Relaxed structures: Fm-3m TiC(100) on P63/mmc Cd(0001)

5 cells of TiC(100) on 6 of Cd(0001), with [011] along [11-20]; the film is strained by +1.3% and −2.5% in the plane and +0.5% along its normal. The learned potential PET-MAD placed the film on the substrate, for up to three pairs of terminations. DFT then relaxed up to 6 Å on each side of the interface, with the rest of the substrate held and the rest of the film rigid, and the same atoms of each slab alone.

The interface (30 C, 30 Cd and 30 Ti atoms), relaxed in r2SCAN+rVV10:
90
Lattice="2.9809 0 0 0 15.4892 0 0 0 38.4" pbc="T T F"
Cd 1.486 0.86 6.84
Cd 2.976 3.441 6.84
Cd 1.486 6.023 6.84
Cd 2.976 8.604 6.84
Cd 1.486 11.186 6.84
Cd 2.976 13.768 6.84
Cd 2.978 1.722 9.653
Cd 1.488 4.304 9.653
Cd 2.978 6.885 9.653
Cd 1.488 9.467 9.653
Cd 2.978 12.048 9.653
Cd 1.488 14.63 9.653
Cd 1.49 0.861 12.375
Cd 0 3.442 12.375
Cd 1.49 6.024 12.375
Cd 0 8.605 12.375
Cd 1.49 11.187 12.375
Cd 0 13.768 12.375
Cd 1.477 4.25 14.885
Cd 1.468 7.89 14.952
Cd 1.452 12.795 14.953
Cd 0.005 1.735 15.132
Cd 2.949 10.345 15.779
Cd 2.929 14.779 16.436
Cd 2.952 5.952 16.637
Cd 1.44 1.157 18.309
Cd 1.451 4.067 18.361
Cd 1.452 7.571 18.444
Cd 1.452 10.475 18.401
Cd 1.443 13.371 18.454
C 1.445 1.098 20.694
C 1.446 4.216 20.703
C 1.446 7.305 20.735
C 1.446 10.409 20.739
C 1.445 13.508 20.747
Ti 2.936 2.652 20.79
Ti 2.937 5.76 20.826
Ti 2.936 8.864 20.837
Ti 2.936 11.956 20.839
Ti 2.935 15.05 20.836
Ti 1.445 1.116 22.937
C 2.936 2.658 22.876
Ti 1.445 4.202 22.931
C 2.936 5.754 22.887
Ti 1.446 7.306 22.945
C 2.936 8.855 22.901
C 2.936 11.955 22.904
C 2.935 15.055 22.894
Ti 1.445 10.406 22.953
Ti 1.445 13.503 22.952
C 1.445 1.112 25.066
Ti 2.935 2.66 25.084
C 1.445 4.207 25.064
Ti 2.936 5.754 25.083
C 1.445 7.304 25.071
Ti 2.936 8.853 25.091
C 1.445 10.404 25.075
Ti 2.935 11.954 25.092
C 1.445 13.504 25.074
Ti 2.935 15.054 25.087
Ti 1.445 1.111 27.242
Ti 1.445 4.209 27.242
Ti 1.445 7.307 27.242
Ti 1.445 10.405 27.242
Ti 1.444 13.503 27.242
C 2.936 2.658 27.25
C 2.936 5.756 27.25
C 2.936 8.854 27.25
C 2.936 11.951 27.25
C 2.936 15.049 27.25
C 1.444 1.109 29.409
Ti 2.935 2.66 29.391
C 1.444 4.207 29.409
Ti 2.935 5.757 29.391
C 1.444 7.305 29.409
Ti 2.935 8.855 29.391
C 1.444 10.402 29.409
Ti 2.935 11.953 29.391
C 1.444 13.5 29.409
Ti 2.935 15.051 29.391
Ti 1.444 1.11 31.487
Ti 1.444 4.208 31.487
Ti 1.444 7.305 31.487
Ti 1.444 10.403 31.487
Ti 1.444 13.501 31.487
C 2.935 2.658 31.59
C 2.935 5.756 31.59
C 2.935 8.854 31.59
C 2.935 11.952 31.59
C 2.935 15.05 31.59

The strained slab of Fm-3m TiC(100) alone (30 C and 30 Ti atoms), relaxed in r2SCAN+rVV10:
60
Lattice="2.9809 0 0 0 15.4892 0 0 0 24" pbc="T T F"
C 1.442 1.101 6.557
C 1.442 4.199 6.557
C 1.442 7.297 6.557
C 1.442 10.395 6.557
C 1.442 13.492 6.557
Ti 2.932 2.65 6.657
Ti 2.932 5.748 6.657
Ti 2.932 8.846 6.657
Ti 2.932 11.944 6.657
Ti 2.932 15.041 6.657
C 2.932 2.65 8.74
C 2.933 5.748 8.74
C 2.932 8.846 8.74
C 2.933 11.944 8.74
C 2.933 15.041 8.74
Ti 1.442 1.101 8.77
Ti 1.442 4.199 8.77
Ti 1.442 7.297 8.77
Ti 1.442 10.395 8.77
Ti 1.442 13.492 8.77
C 1.442 1.101 10.908
Ti 2.933 2.65 10.922
C 1.442 4.199 10.908
Ti 2.933 5.748 10.922
C 1.442 7.297 10.908
Ti 2.933 8.845 10.922
C 1.442 10.395 10.908
Ti 2.933 11.943 10.922
C 1.442 13.492 10.908
Ti 2.933 15.041 10.922
Ti 1.442 1.102 13.081
C 2.933 2.649 13.09
Ti 1.442 4.2 13.081
C 2.933 5.746 13.09
Ti 1.442 7.298 13.081
C 2.933 8.844 13.09
Ti 1.442 10.396 13.081
C 2.933 11.942 13.09
Ti 1.442 13.493 13.081
C 2.933 15.04 13.09
C 1.441 1.1 15.248
Ti 2.932 2.651 15.23
C 1.441 4.198 15.248
Ti 2.932 5.748 15.23
C 1.441 7.295 15.248
Ti 2.932 8.846 15.23
C 1.441 10.393 15.248
Ti 2.932 11.944 15.23
C 1.441 13.491 15.248
Ti 2.932 15.042 15.23
Ti 1.441 1.101 17.326
Ti 1.441 4.198 17.326
Ti 1.441 7.296 17.326
Ti 1.441 10.394 17.326
Ti 1.441 13.492 17.326
C 2.932 2.649 17.43
C 2.932 5.747 17.43
C 2.932 8.845 17.43
C 2.932 11.943 17.43
C 2.932 15.041 17.43
